Relaxed structures from a DFT study of an adlayer of atomic Rh on Al/Rh-terminated RhAl(110)

They can include metastable forms and reference structures, such as a clean host or a free molecule. Learned potentials proposed many of the starting structures, and made any amorphous part.

A slab (Al32Rh40), relaxed in rev-vdW-DF2 with the first 32 atoms held:
72
Lattice="10.3569 0 0 -3.4523 9.7646 0 0 0 22.5" pbc="T T F"
Rh 0.863 1.221 6
Al 3.452 1.221 6
Rh 6.042 1.221 6
Al 8.631 1.221 6
Al 0 3.662 6
Rh 2.589 3.662 6
Al 5.178 3.662 6
Rh 7.768 3.662 6
Rh -0.863 6.103 6
Al 1.726 6.103 6
Rh 4.315 6.103 6
Al 6.905 6.103 6
Al -1.726 8.544 6
Rh 0.863 8.544 6
Al 3.452 8.544 6
Rh 6.042 8.544 6
Al 0 0 8.114
Rh 2.589 0 8.114
Al 5.178 0 8.114
Rh 7.768 0 8.114
Rh -0.863 2.441 8.114
Al 1.726 2.441 8.114
Rh 4.315 2.441 8.114
Al 6.905 2.441 8.114
Al -1.726 4.882 8.114
Rh 0.863 4.882 8.114
Al 3.452 4.882 8.114
Rh 6.042 4.882 8.114
Rh -2.589 7.324 8.114
Al 0 7.324 8.114
Rh 2.589 7.324 8.114
Al 5.179 7.324 8.114
Rh 6.033 8.549 10.145
Rh 0.873 1.233 10.183
Al 3.463 1.222 10.244
Rh 6.051 1.214 10.181
Rh 2.577 3.67 10.218
Al 5.184 3.651 10.244
Rh 7.769 3.657 10.216
Rh -0.869 6.106 10.22
Rh 4.309 6.089 10.182
Al 6.902 6.07 10.231
Rh 0.866 8.546 10.216
Al -1.699 8.558 10.233
Al 8.618 1.233 10.268
Al -0.022 3.649 10.258
Al 1.73 6.128 10.255
Al 3.435 8.551 10.271
Al 10.271 0.04 12.24
Rh 4.377 2.4 12.243
Al 5.103 7.39 12.24
Rh 7.686 7.375 12.196
Rh 2.629 0 12.31
Rh 7.696 0.051 12.306
Rh -0.873 2.472 12.345
Rh 6.062 4.847 12.311
Rh 0.835 4.907 12.255
Rh 2.549 7.319 12.344
Al 1.812 2.436 12.41
Al 3.496 4.811 12.396
Al 6.93 2.462 12.452
Al 8.606 4.864 12.55
Al -0.001 7.362 12.527
Al 1.717 9.736 12.451
Rh 0.937 0.893 14.212
Rh 4.65 6.139 14.212
Rh 6.191 8.431 14.153
Rh 0.807 3.405 14.431
Rh 2.249 5.37 14.428
Rh -0.406 5.809 14.385
Rh -1.579 8.18 14.449
Rh 7.312 6.083 14.455

A slab (Al32Rh42), relaxed in rev-vdW-DF2 with the first 32 atoms held:
74
Lattice="10.3569 0 0 -3.4523 9.7646 0 0 0 22.5" pbc="T T F"
Rh 0.863 1.221 6
Al 3.452 1.221 6
Rh 6.042 1.221 6
Al 8.631 1.221 6
Al 0 3.662 6
Rh 2.589 3.662 6
Al 5.178 3.662 6
Rh 7.768 3.662 6
Rh -0.863 6.103 6
Al 1.726 6.103 6
Rh 4.315 6.103 6
Al 6.905 6.103 6
Al -1.726 8.544 6
Rh 0.863 8.544 6
Al 3.452 8.544 6
Rh 6.042 8.544 6
Al 0 0 8.114
Rh 2.589 0 8.114
Al 5.178 0 8.114
Rh 7.768 0 8.114
Rh -0.863 2.441 8.114
Al 1.726 2.441 8.114
Rh 4.315 2.441 8.114
Al 6.905 2.441 8.114
Al -1.726 4.882 8.114
Rh 0.863 4.882 8.114
Al 3.452 4.882 8.114
Rh 6.042 4.882 8.114
Rh -2.589 7.324 8.114
Al 0 7.324 8.114
Rh 2.589 7.324 8.114
Al 5.179 7.324 8.114
Rh 0.874 1.23 10.191
Rh 6.049 1.215 10.205
Al -0.009 3.642 10.239
Rh 7.769 3.647 10.214
Rh 2.586 3.664 10.216
Rh -0.869 6.107 10.192
Al 1.742 6.118 10.239
Rh 4.31 6.089 10.191
Al 6.881 6.06 10.236
Rh 0.877 8.548 10.214
Rh 6.04 8.545 10.15
Al -1.694 8.58 10.236
Al 3.466 1.219 10.255
Al 8.619 1.218 10.267
Al 5.184 3.649 10.255
Al 3.451 8.556 10.267
Rh 0.846 4.894 12.229
Rh 7.682 7.384 12.182
Rh 2.641 0.027 12.342
Rh 7.713 0.038 12.311
Al 10.297 0.037 12.275
Rh -0.836 2.431 12.307
Rh 4.355 2.413 12.256
Rh 6.033 4.824 12.342
Rh 2.607 7.302 12.307
Al 5.123 7.368 12.275
Al 1.789 2.437 12.445
Al 3.478 4.825 12.445
Al 8.609 4.935 12.354
Al -0.057 7.326 12.354
Al 6.934 2.455 12.515
Al 1.723 9.733 12.515
Rh 6.192 8.438 14.22
Rh 0.926 0.926 14.255
Rh 8.271 3.637 14.344
Rh 4.614 6.142 14.255
Rh 1.054 8.079 14.344
Rh -0.456 5.815 14.367
Rh 7.283 6.091 14.424
Rh -1.589 8.191 14.424
Rh 0.652 3.454 14.456
Rh 2.139 5.557 14.456

A slab (Al32Rh42), relaxed in rev-vdW-DF2 with the first 32 atoms held:
74
Lattice="10.3569 0 0 -3.4523 9.7646 0 0 0 22.5" pbc="T T F"
Rh 0.863 1.221 6
Al 3.452 1.221 6
Rh 6.042 1.221 6
Al 8.631 1.221 6
Al 0 3.662 6
Rh 2.589 3.662 6
Al 5.178 3.662 6
Rh 7.768 3.662 6
Rh -0.863 6.103 6
Al 1.726 6.103 6
Rh 4.315 6.103 6
Al 6.905 6.103 6
Al -1.726 8.544 6
Rh 0.863 8.544 6
Al 3.452 8.544 6
Rh 6.042 8.544 6
Al 0 0 8.114
Rh 2.589 0 8.114
Al 5.178 0 8.114
Rh 7.768 0 8.114
Rh -0.863 2.441 8.114
Al 1.726 2.441 8.114
Rh 4.315 2.441 8.114
Al 6.905 2.441 8.114
Al -1.726 4.882 8.114
Rh 0.863 4.882 8.114
Al 3.452 4.882 8.114
Rh 6.042 4.882 8.114
Rh -2.589 7.324 8.114
Al 0 7.324 8.114
Rh 2.589 7.324 8.114
Al 5.179 7.324 8.114
Rh 0.858 1.228 10.172
Al 3.486 1.242 10.242
Rh 6.045 1.22 10.185
Al 8.654 1.248 10.235
Rh 2.613 3.656 10.167
Rh 7.783 3.663 10.204
Rh -0.859 6.103 10.204
Rh 4.31 6.108 10.185
Al 6.905 6.09 10.245
Al -1.742 8.521 10.216
Rh 0.842 8.531 10.234
Rh 6.028 8.542 10.223
Al 0.004 3.67 10.267
Al 5.218 3.665 10.264
Al 1.707 6.098 10.256
Al 3.422 8.52 10.253
Rh 2.458 0.053 12.2
Rh 7.709 0.083 12.207
Rh 9.479 2.449 12.336
Al 1.736 2.531 12.295
Rh 4.407 2.457 12.311
Rh 0.83 4.906 12.291
Al 3.443 4.852 12.271
Rh 6.119 4.891 12.301
Rh -2.527 7.271 12.286
Rh 2.571 7.257 12.323
Al -1.699 4.865 12.446
Al 5.173 7.313 12.379
Al 1.644 9.725 12.377
Al 6.96 2.537 12.509
Al 6.825 9.656 12.472
Al -0.007 7.31 12.611
Rh 1.021 1.278 14.215
Rh 2.851 3.522 14.221
Rh 4.362 5.862 14.223
Rh 6.235 1.006 14.271
Rh 3.585 0.921 14.42
Rh 6.447 7.919 14.444
Rh 1.303 8.395 14.448
Rh 3.906 8.406 14.4
Rh -1.396 8.58 14.442
Rh 8.927 0.611 14.473

A slab (Al32Rh42), relaxed in rev-vdW-DF2 with the first 32 atoms held:
74
Lattice="10.3569 0 0 -3.4523 9.7646 0 0 0 22.5" pbc="T T F"
Rh 0.863 1.221 6
Al 3.452 1.221 6
Rh 6.042 1.221 6
Al 8.631 1.221 6
Al 0 3.662 6
Rh 2.589 3.662 6
Al 5.178 3.662 6
Rh 7.768 3.662 6
Rh -0.863 6.103 6
Al 1.726 6.103 6
Rh 4.315 6.103 6
Al 6.905 6.103 6
Al -1.726 8.544 6
Rh 0.863 8.544 6
Al 3.452 8.544 6
Rh 6.042 8.544 6
Al 0 0 8.114
Rh 2.589 0 8.114
Al 5.178 0 8.114
Rh 7.768 0 8.114
Rh -0.863 2.441 8.114
Al 1.726 2.441 8.114
Rh 4.315 2.441 8.114
Al 6.905 2.441 8.114
Al -1.726 4.882 8.114
Rh 0.863 4.882 8.114
Al 3.452 4.882 8.114
Rh 6.042 4.882 8.114
Rh -2.589 7.324 8.114
Al 0 7.324 8.114
Rh 2.589 7.324 8.114
Al 5.179 7.324 8.114
Rh 7.762 3.668 10.15
Rh 0.876 1.22 10.231
Rh 6.034 1.224 10.15
Al 8.643 1.212 10.191
Al 0.029 3.678 10.227
Rh 2.586 3.661 10.208
Rh -0.848 6.108 10.207
Rh 4.315 6.107 10.208
Rh 0.863 8.528 10.207
Al 3.447 8.511 10.227
Rh 6.047 8.532 10.232
Al 3.449 1.232 10.263
Al 5.16 3.674 10.26
Al 1.741 6.093 10.28
Al 6.893 6.103 10.264
Al -1.721 8.54 10.27
Rh 7.7 0.033 12.181
Rh 9.44 2.494 12.181
Al 5.135 0.063 12.3
Rh 4.272 2.482 12.295
Al 6.825 2.497 12.271
Rh 0.907 4.814 12.329
Rh 5.989 4.909 12.295
Al 8.557 4.902 12.298
Rh -2.554 7.308 12.308
Rh 2.67 7.305 12.329
Rh -0.838 9.738 12.307
Al 10.346 0.008 12.418
Al 3.443 4.889 12.446
Al 0.091 7.261 12.469
Al 1.738 2.401 12.555
Al 5.222 7.326 12.556
Rh 6.322 1.108 14.192
Rh 7.966 3.436 14.191
Rh -0.717 5.598 14.312
Rh 1.395 8.573 14.315
Rh 1.276 0.752 14.45
Rh 8.986 0.971 14.357
Rh 0.169 3.117 14.473
Rh -1.102 8.109 14.499
Rh 6.625 8.313 14.451
Rh 4.026 8.566 14.474

A slab (Al32Rh42), relaxed in rev-vdW-DF2 with the first 32 atoms held:
74
Lattice="10.3569 0 0 -3.4523 9.7646 0 0 0 22.5" pbc="T T F"
Rh 0.863 1.221 6
Al 3.452 1.221 6
Rh 6.042 1.221 6
Al 8.631 1.221 6
Al 0 3.662 6
Rh 2.589 3.662 6
Al 5.178 3.662 6
Rh 7.768 3.662 6
Rh -0.863 6.103 6
Al 1.726 6.103 6
Rh 4.315 6.103 6
Al 6.905 6.103 6
Al -1.726 8.544 6
Rh 0.863 8.544 6
Al 3.452 8.544 6
Rh 6.042 8.544 6
Al 0 0 8.114
Rh 2.589 0 8.114
Al 5.178 0 8.114
Rh 7.768 0 8.114
Rh -0.863 2.441 8.114
Al 1.726 2.441 8.114
Rh 4.315 2.441 8.114
Al 6.905 2.441 8.114
Al -1.726 4.882 8.114
Rh 0.863 4.882 8.114
Al 3.452 4.882 8.114
Rh 6.042 4.882 8.114
Rh -2.589 7.324 8.114
Al 0 7.324 8.114
Rh 2.589 7.324 8.114
Al 5.179 7.324 8.114
Rh 0.861 1.234 10.223
Al 3.464 1.225 10.245
Rh 6.046 1.205 10.204
Al 8.613 1.19 10.235
Rh 2.582 3.665 10.185
Rh 7.77 3.659 10.185
Rh -0.858 6.126 10.235
Rh 4.329 6.082 10.166
Al 6.896 6.064 10.242
Rh 0.865 8.541 10.204
Rh 6.032 8.546 10.172
Al -1.71 8.567 10.217
Al 5.188 3.623 10.264
Al 0.012 3.699 10.254
Al 1.725 6.123 10.256
Al 3.446 8.537 10.268
Rh 9.397 2.468 12.208
Rh 7.672 7.429 12.199
Rh 7.756 0.012 12.337
Rh 4.333 2.365 12.301
Rh 6.058 4.792 12.31
Rh 0.92 4.921 12.323
Al 3.478 4.901 12.27
Rh 2.556 7.347 12.291
Al 5.096 7.284 12.295
Rh -0.792 9.724 12.286
Al 1.733 2.45 12.378
Al -1.715 4.973 12.379
Al 1.752 9.745 12.447
Al 0.077 0.111 12.473
Al 6.833 2.357 12.508
Al 0.01 7.335 12.611
Rh 2.832 3.699 14.223
Rh 4.536 5.9 14.221
Rh 6.039 8.374 14.215
Rh 8.034 3.55 14.27
Rh 1.591 1.049 14.444
Rh 0.281 3.282 14.4
Rh -0.573 5.74 14.45
Rh 7.233 6.075 14.42
Rh -1.652 8.222 14.441
Rh 9.307 1.142 14.473

A slab (Al32Rh44), relaxed in rev-vdW-DF2 with the first 32 atoms held:
76
Lattice="10.3569 0 0 -3.4523 9.7646 0 0 0 22.5" pbc="T T F"
Rh 0.863 1.221 6
Al 3.452 1.221 6
Rh 6.042 1.221 6
Al 8.631 1.221 6
Al 0 3.662 6
Rh 2.589 3.662 6
Al 5.178 3.662 6
Rh 7.768 3.662 6
Rh -0.863 6.103 6
Al 1.726 6.103 6
Rh 4.315 6.103 6
Al 6.905 6.103 6
Al -1.726 8.544 6
Rh 0.863 8.544 6
Al 3.452 8.544 6
Rh 6.042 8.544 6
Al 0 0 8.114
Rh 2.589 0 8.114
Al 5.178 0 8.114
Rh 7.768 0 8.114
Rh -0.863 2.441 8.114
Al 1.726 2.441 8.114
Rh 4.315 2.441 8.114
Al 6.905 2.441 8.114
Al -1.726 4.882 8.114
Rh 0.863 4.882 8.114
Al 3.452 4.882 8.114
Rh 6.042 4.882 8.114
Rh -2.589 7.324 8.114
Al 0 7.324 8.114
Rh 2.589 7.324 8.114
Al 5.179 7.324 8.114
Rh 0.875 1.223 10.215
Rh 6.044 1.229 10.153
Al 8.664 1.253 10.242
Rh 2.599 3.66 10.21
Rh 7.787 3.666 10.211
Rh -0.863 6.089 10.227
Al 1.726 6.077 10.217
Rh 4.321 6.086 10.23
Al 6.896 6.076 10.243
Rh 0.846 8.544 10.168
Al 3.451 8.534 10.186
Rh 6.034 8.546 10.196
Al -1.718 8.555 10.245
Al 3.451 1.237 10.261
Al 0.025 3.654 10.278
Al 5.175 3.66 10.276
Rh 7.688 0.047 12.185
Rh 2.529 7.347 12.193
Rh 7.712 7.331 12.23
Al 5.106 0.028 12.279
Rh 4.282 2.457 12.305
Al 6.858 2.457 12.32
Rh 0.992 4.862 12.309
Rh 6.1 4.859 12.338
Rh -0.857 9.762 12.313
Rh -0.799 2.442 12.353
Al -0.033 7.287 12.395
Al 5.133 7.334 12.4
Al 6.843 9.746 12.374
Al 1.743 2.423 12.519
Al -1.611 4.858 12.48
Al 3.548 4.877 12.555
Rh 6.18 1.025 14.221
Rh 7.881 3.327 14.301
Rh 1.167 8.443 14.25
Rh 1.01 0.811 14.362
Rh 8.741 0.808 14.445
Rh -1.378 8.096 14.443
Rh 6.442 8.232 14.406
Rh 3.814 8.356 14.395
Rh -0.133 5.84 14.481
Rh 7.63 5.895 14.476
Rh 4.998 5.989 14.479
Rh 2.438 6.096 14.467

A slab (Al32Rh44), relaxed in rev-vdW-DF2 with the first 32 atoms held:
76
Lattice="10.3569 0 0 -3.4523 9.7646 0 0 0 22.5" pbc="T T F"
Rh 0.863 1.221 6
Al 3.452 1.221 6
Rh 6.042 1.221 6
Al 8.631 1.221 6
Al 0 3.662 6
Rh 2.589 3.662 6
Al 5.178 3.662 6
Rh 7.768 3.662 6
Rh -0.863 6.103 6
Al 1.726 6.103 6
Rh 4.315 6.103 6
Al 6.905 6.103 6
Al -1.726 8.544 6
Rh 0.863 8.544 6
Al 3.452 8.544 6
Rh 6.042 8.544 6
Al 0 0 8.114
Rh 2.589 0 8.114
Al 5.178 0 8.114
Rh 7.768 0 8.114
Rh -0.863 2.441 8.114
Al 1.726 2.441 8.114
Rh 4.315 2.441 8.114
Al 6.905 2.441 8.114
Al -1.726 4.882 8.114
Rh 0.863 4.882 8.114
Al 3.452 4.882 8.114
Rh 6.042 4.882 8.114
Rh -2.589 7.324 8.114
Al 0 7.324 8.114
Rh 2.589 7.324 8.114
Al 5.179 7.324 8.114
Rh 0.881 1.222 10.236
Al 3.478 1.218 10.245
Rh 6.061 1.207 10.209
Al 0.001 3.658 10.207
Rh 2.587 3.663 10.216
Rh 7.765 3.654 10.195
Rh -0.886 6.118 10.178
Al 1.738 6.126 10.232
Rh 4.305 6.084 10.194
Al 6.871 6.059 10.236
Rh 0.879 8.544 10.201
Rh 6.042 8.549 10.171
Al -1.712 8.568 10.231
Al 8.629 1.2 10.255
Al 5.19 3.64 10.261
Al 3.461 8.559 10.28
Rh 9.468 2.466 12.236
Rh 0.806 4.93 12.2
Rh 7.657 7.376 12.207
Rh 4.403 2.371 12.277
Rh 6.024 4.813 12.347
Al 8.569 4.933 12.347
Al -0.067 7.314 12.336
Rh 2.593 7.322 12.322
Al 5.109 7.327 12.272
Rh -0.757 9.755 12.307
Rh 7.797 0.058 12.351
Al 1.804 2.461 12.432
Al 3.433 4.838 12.408
Al 0.119 0.087 12.487
Al 1.811 9.758 12.526
Al 6.908 2.424 12.56
Rh 8.262 3.572 14.344
Rh -0.573 5.864 14.332
Rh 4.526 6.081 14.26
Rh 0.906 8.227 14.316
Rh 6.012 8.411 14.252
Rh 0.601 3.433 14.398
Rh 3.215 3.379 14.435
Rh 1.997 5.65 14.45
Rh -1.731 8.24 14.433
Rh 1.819 1.039 14.524
Rh 9.578 1.214 14.518
Rh 7.189 6.059 14.489

A slab (Al32Rh44), relaxed in rev-vdW-DF2 with the first 32 atoms held:
76
Lattice="10.3569 0 0 -3.4523 9.7646 0 0 0 22.5" pbc="T T F"
Rh 0.863 1.221 6
Al 3.452 1.221 6
Rh 6.042 1.221 6
Al 8.631 1.221 6
Al 0 3.662 6
Rh 2.589 3.662 6
Al 5.178 3.662 6
Rh 7.768 3.662 6
Rh -0.863 6.103 6
Al 1.726 6.103 6
Rh 4.315 6.103 6
Al 6.905 6.103 6
Al -1.726 8.544 6
Rh 0.863 8.544 6
Al 3.452 8.544 6
Rh 6.042 8.544 6
Al 0 0 8.114
Rh 2.589 0 8.114
Al 5.178 0 8.114
Rh 7.768 0 8.114
Rh -0.863 2.441 8.114
Al 1.726 2.441 8.114
Rh 4.315 2.441 8.114
Al 6.905 2.441 8.114
Al -1.726 4.882 8.114
Rh 0.863 4.882 8.114
Al 3.452 4.882 8.114
Rh 6.042 4.882 8.114
Rh -2.589 7.324 8.114
Al 0 7.324 8.114
Rh 2.589 7.324 8.114
Al 5.179 7.324 8.114
Rh 0.877 1.238 10.207
Rh 6.053 1.212 10.225
Al 8.637 1.237 10.229
Al -0.006 3.647 10.229
Rh 7.755 3.646 10.209
Rh 2.579 3.669 10.226
Rh -0.866 6.105 10.16
Al 1.738 6.113 10.23
Rh 4.304 6.084 10.207
Al 6.876 6.062 10.241
Al 3.439 8.532 10.229
Rh 6.043 8.543 10.157
Al -1.697 8.585 10.241
Rh 0.874 8.561 10.209
Al 3.46 1.23 10.276
Al 5.173 3.651 10.276
Rh 0.833 4.903 12.232
Rh 7.761 7.328 12.206
Rh 4.345 9.744 12.23
Rh -0.861 2.443 12.305
Rh 4.317 2.44 12.272
Al 8.603 4.901 12.285
Al -0.026 7.344 12.286
Rh 2.589 7.321 12.306
Al 5.197 7.303 12.279
Al -3.427 9.754 12.277
Rh 2.616 0.036 12.379
Rh 6.017 4.845 12.379
Al 5.188 0.026 12.543
Al 6.883 2.423 12.543
Al 1.752 2.459 12.539
Al 3.445 4.853 12.539
Rh 0.607 1.094 14.324
Rh 8.046 3.773 14.328
Rh -0.704 5.99 14.265
Rh 4.347 6.388 14.325
Rh 0.854 8.242 14.329
Rh 5.908 8.639 14.254
Rh 8.219 1.236 14.518
Rh 0.436 3.63 14.518
Rh 1.901 5.695 14.518
Rh 7.041 6.271 14.506
Rh -1.837 8.359 14.505
Rh 3.302 8.934 14.517

A slab (Al32Rh44), relaxed in rev-vdW-DF2 with the first 32 atoms held:
76
Lattice="10.3569 0 0 -3.4523 9.7646 0 0 0 22.5" pbc="T T F"
Rh 0.863 1.221 6
Al 3.452 1.221 6
Rh 6.042 1.221 6
Al 8.631 1.221 6
Al 0 3.662 6
Rh 2.589 3.662 6
Al 5.178 3.662 6
Rh 7.768 3.662 6
Rh -0.863 6.103 6
Al 1.726 6.103 6
Rh 4.315 6.103 6
Al 6.905 6.103 6
Al -1.726 8.544 6
Rh 0.863 8.544 6
Al 3.452 8.544 6
Rh 6.042 8.544 6
Al 0 0 8.114
Rh 2.589 0 8.114
Al 5.178 0 8.114
Rh 7.768 0 8.114
Rh -0.863 2.441 8.114
Al 1.726 2.441 8.114
Rh 4.315 2.441 8.114
Al 6.905 2.441 8.114
Al -1.726 4.882 8.114
Rh 0.863 4.882 8.114
Al 3.452 4.882 8.114
Rh 6.042 4.882 8.114
Rh -2.589 7.324 8.114
Al 0 7.324 8.114
Rh 2.589 7.324 8.114
Al 5.179 7.324 8.114
Rh 0.873 1.221 10.178
Rh 6.025 1.219 10.221
Al 8.63 1.206 10.208
Rh 7.776 3.641 10.182
Al 0.032 3.691 10.236
Rh 2.578 3.682 10.231
Al 5.153 3.653 10.214
Rh -0.853 6.104 10.177
Rh 4.299 6.101 10.221
Al 6.904 6.088 10.208
Al 3.426 8.535 10.214
Rh 6.05 8.524 10.182
Al -1.694 8.574 10.236
Rh 0.852 8.564 10.23
Al 3.437 1.237 10.299
Al 1.712 6.12 10.299
Rh -0.755 2.397 12.202
Rh 6.044 4.822 12.211
Rh -2.481 7.28 12.202
Rh 4.317 9.704 12.211
Rh 4.275 2.554 12.318
Al 8.629 4.769 12.312
Rh 2.549 7.436 12.318
Al 6.902 9.652 12.312
Rh 2.575 0.013 12.369
Al 6.936 2.405 12.368
Rh 0.849 4.895 12.369
Al 5.21 7.288 12.368
Al 5.108 0.114 12.534
Al 3.382 4.997 12.534
Al 1.787 2.518 12.563
Al 0.061 7.4 12.564
Rh 0.561 1.178 14.254
Rh -1.166 6.06 14.253
Rh 8.242 1.54 14.377
Rh 7.358 3.977 14.353
Rh 6.516 6.422 14.377
Rh 5.631 8.86 14.353
Rh 5.646 1.922 14.452
Rh -0.471 3.569 14.52
Rh 4.81 4.401 14.507
Rh 3.921 6.806 14.454
Rh -2.198 8.451 14.52
Rh 3.083 9.284 14.507

A slab (Al32Rh46), relaxed in rev-vdW-DF2 with the first 32 atoms held:
78
Lattice="10.3569 0 0 -3.4523 9.7646 0 0 0 22.5" pbc="T T F"
Rh 0.863 1.221 6
Al 3.452 1.221 6
Rh 6.042 1.221 6
Al 8.631 1.221 6
Al 0 3.662 6
Rh 2.589 3.662 6
Al 5.178 3.662 6
Rh 7.768 3.662 6
Rh -0.863 6.103 6
Al 1.726 6.103 6
Rh 4.315 6.103 6
Al 6.905 6.103 6
Al -1.726 8.544 6
Rh 0.863 8.544 6
Al 3.452 8.544 6
Rh 6.042 8.544 6
Al 0 0 8.114
Rh 2.589 0 8.114
Al 5.178 0 8.114
Rh 7.768 0 8.114
Rh -0.863 2.441 8.114
Al 1.726 2.441 8.114
Rh 4.315 2.441 8.114
Al 6.905 2.441 8.114
Al -1.726 4.882 8.114
Rh 0.863 4.882 8.114
Al 3.452 4.882 8.114
Rh 6.042 4.882 8.114
Rh -2.589 7.324 8.114
Al 0 7.324 8.114
Rh 2.589 7.324 8.114
Al 5.179 7.324 8.114
Rh 0.853 1.224 10.176
Al 3.468 1.243 10.243
Rh 6.031 1.224 10.176
Al 8.646 1.243 10.243
Rh 2.613 3.665 10.204
Rh 7.792 3.665 10.204
Rh -0.847 6.089 10.235
Al 1.734 6.085 10.242
Rh 4.331 6.09 10.235
Al 6.913 6.084 10.242
Al -1.734 8.528 10.207
Rh 0.851 8.541 10.198
Al 3.445 8.528 10.207
Rh 6.029 8.541 10.198
Al 0.016 3.663 10.275
Al 5.195 3.663 10.275
Rh 2.506 0.03 12.211
Rh 7.685 0.03 12.211
Rh 2.566 7.328 12.245
Rh 7.745 7.327 12.244
Rh -0.854 2.434 12.342
Al 1.687 2.437 12.317
Rh 4.325 2.435 12.343
Al 6.865 2.436 12.317
Rh 0.969 4.87 12.32
Rh 6.148 4.87 12.32
Al -0.006 7.329 12.423
Al 5.173 7.329 12.424
Al 1.628 9.739 12.376
Al 6.807 9.738 12.374
Al -1.589 4.883 12.505
Al 3.59 4.883 12.504
Rh 1.017 1.043 14.273
Rh 6.196 1.043 14.274
Rh 2.642 3.389 14.29
Rh 7.82 3.389 14.29
Rh 1.355 8.278 14.422
Rh 6.533 8.28 14.422
Rh -1.236 8.351 14.429
Rh 3.941 8.351 14.429
Rh 3.589 0.845 14.497
Rh 8.767 0.846 14.498
Rh 0.001 5.963 14.507
Rh 2.629 6.009 14.536
Rh 5.18 5.964 14.507
Rh 7.807 6.01 14.535

A slab (Al32Rh46), relaxed in rev-vdW-DF2 with the first 32 atoms held:
78
Lattice="10.3569 0 0 -3.4523 9.7646 0 0 0 22.5" pbc="T T F"
Rh 0.863 1.221 6
Al 3.452 1.221 6
Rh 6.042 1.221 6
Al 8.631 1.221 6
Al 0 3.662 6
Rh 2.589 3.662 6
Al 5.178 3.662 6
Rh 7.768 3.662 6
Rh -0.863 6.103 6
Al 1.726 6.103 6
Rh 4.315 6.103 6
Al 6.905 6.103 6
Al -1.726 8.544 6
Rh 0.863 8.544 6
Al 3.452 8.544 6
Rh 6.042 8.544 6
Al 0 0 8.114
Rh 2.589 0 8.114
Al 5.178 0 8.114
Rh 7.768 0 8.114
Rh -0.863 2.441 8.114
Al 1.726 2.441 8.114
Rh 4.315 2.441 8.114
Al 6.905 2.441 8.114
Al -1.726 4.882 8.114
Rh 0.863 4.882 8.114
Al 3.452 4.882 8.114
Rh 6.042 4.882 8.114
Rh -2.589 7.324 8.114
Al 0 7.324 8.114
Rh 2.589 7.324 8.114
Al 5.179 7.324 8.114
Rh 0.867 1.222 10.227
Rh 6.033 1.22 10.172
Al 8.633 1.204 10.193
Al 0.018 3.671 10.239
Rh 2.594 3.658 10.218
Rh 7.767 3.667 10.176
Rh -0.854 6.097 10.238
Al 1.731 6.083 10.222
Rh 4.327 6.091 10.226
Al 6.907 6.08 10.243
Rh 0.858 8.544 10.179
Al 3.469 8.542 10.202
Rh 6.05 8.54 10.205
Al -1.707 8.557 10.247
Al 3.454 1.23 10.27
Al 5.173 3.656 10.279
Rh 7.759 0.008 12.24
Rh 9.394 2.461 12.208
Rh 2.551 7.365 12.199
Al 5.156 0.045 12.335
Rh 4.302 2.436 12.338
Al 6.817 2.42 12.312
Rh 0.945 4.86 12.319
Rh 6.116 4.864 12.324
Rh 7.728 7.351 12.251
Rh -0.831 9.738 12.32
Al 1.682 2.37 12.438
Al -0.005 7.282 12.432
Al 5.161 7.318 12.43
Al 0.001 0.024 12.453
Al -1.626 4.906 12.485
Al 3.565 4.915 12.471
Rh 6.326 0.993 14.281
Rh 7.815 3.382 14.287
Rh 2.733 3.496 14.343
Rh 1.189 8.447 14.297
Rh 9.004 1.037 14.441
Rh 0.121 3.21 14.445
Rh 3.787 8.256 14.435
Rh 6.414 8.281 14.424
Rh 1.274 0.853 14.463
Rh 4.97 5.91 14.491
Rh 7.615 5.934 14.491
Rh 2.403 6.072 14.458
Rh -1.371 8.093 14.472
Rh -0.126 5.806 14.57

A slab (Al32Rh46), relaxed in rev-vdW-DF2 with the first 32 atoms held:
78
Lattice="10.3569 0 0 -3.4523 9.7646 0 0 0 22.5" pbc="T T F"
Rh 0.863 1.221 6
Al 3.452 1.221 6
Rh 6.042 1.221 6
Al 8.631 1.221 6
Al 0 3.662 6
Rh 2.589 3.662 6
Al 5.178 3.662 6
Rh 7.768 3.662 6
Rh -0.863 6.103 6
Al 1.726 6.103 6
Rh 4.315 6.103 6
Al 6.905 6.103 6
Al -1.726 8.544 6
Rh 0.863 8.544 6
Al 3.452 8.544 6
Rh 6.042 8.544 6
Al 0 0 8.114
Rh 2.589 0 8.114
Al 5.178 0 8.114
Rh 7.768 0 8.114
Rh -0.863 2.441 8.114
Al 1.726 2.441 8.114
Rh 4.315 2.441 8.114
Al 6.905 2.441 8.114
Al -1.726 4.882 8.114
Rh 0.863 4.882 8.114
Al 3.452 4.882 8.114
Rh 6.042 4.882 8.114
Rh -2.589 7.324 8.114
Al 0 7.324 8.114
Rh 2.589 7.324 8.114
Al 5.179 7.324 8.114
Rh 0.846 1.22 10.176
Al 3.443 1.203 10.186
Rh 6.029 1.225 10.197
Al 8.636 1.232 10.236
Rh 2.594 3.673 10.175
Al 5.195 3.676 10.245
Rh 7.779 3.657 10.199
Rh -0.848 6.101 10.222
Rh 4.326 6.099 10.237
Al 6.92 6.099 10.224
Al -1.713 8.536 10.221
Rh 0.864 8.537 10.217
Al 3.447 8.533 10.231
Rh 6.042 8.546 10.207
Al 0.013 3.677 10.279
Al 1.719 6.089 10.271
Rh 2.544 0.022 12.229
Rh 7.723 0.024 12.239
Rh 4.202 2.45 12.205
Rh -2.566 7.318 12.238
Al 1.631 2.442 12.289
Rh 9.477 2.407 12.32
Rh 6.165 4.877 12.303
Rh 2.567 7.326 12.284
Al 5.121 0.004 12.427
Al 6.821 2.406 12.377
Al -1.611 4.833 12.396
Rh 0.917 4.912 12.36
Al 5.223 7.318 12.411
Al 6.868 9.714 12.427
Al 3.579 4.922 12.47
Al 0.002 7.26 12.649
Rh 1.177 1.089 14.301
Rh 2.652 3.431 14.253
Rh 7.892 3.398 14.315
Rh 6.427 0.923 14.408
Rh 5.271 3.291 14.423
Rh 8.986 0.753 14.484
Rh 3.818 1.032 14.483
Rh 5.389 5.913 14.538
Rh -2.117 6.02 14.468
Rh 2.785 6.012 14.541
Rh 6.734 8.149 14.51
Rh 1.502 8.338 14.476
Rh 4.165 8.271 14.452
Rh -1.07 8.521 14.519
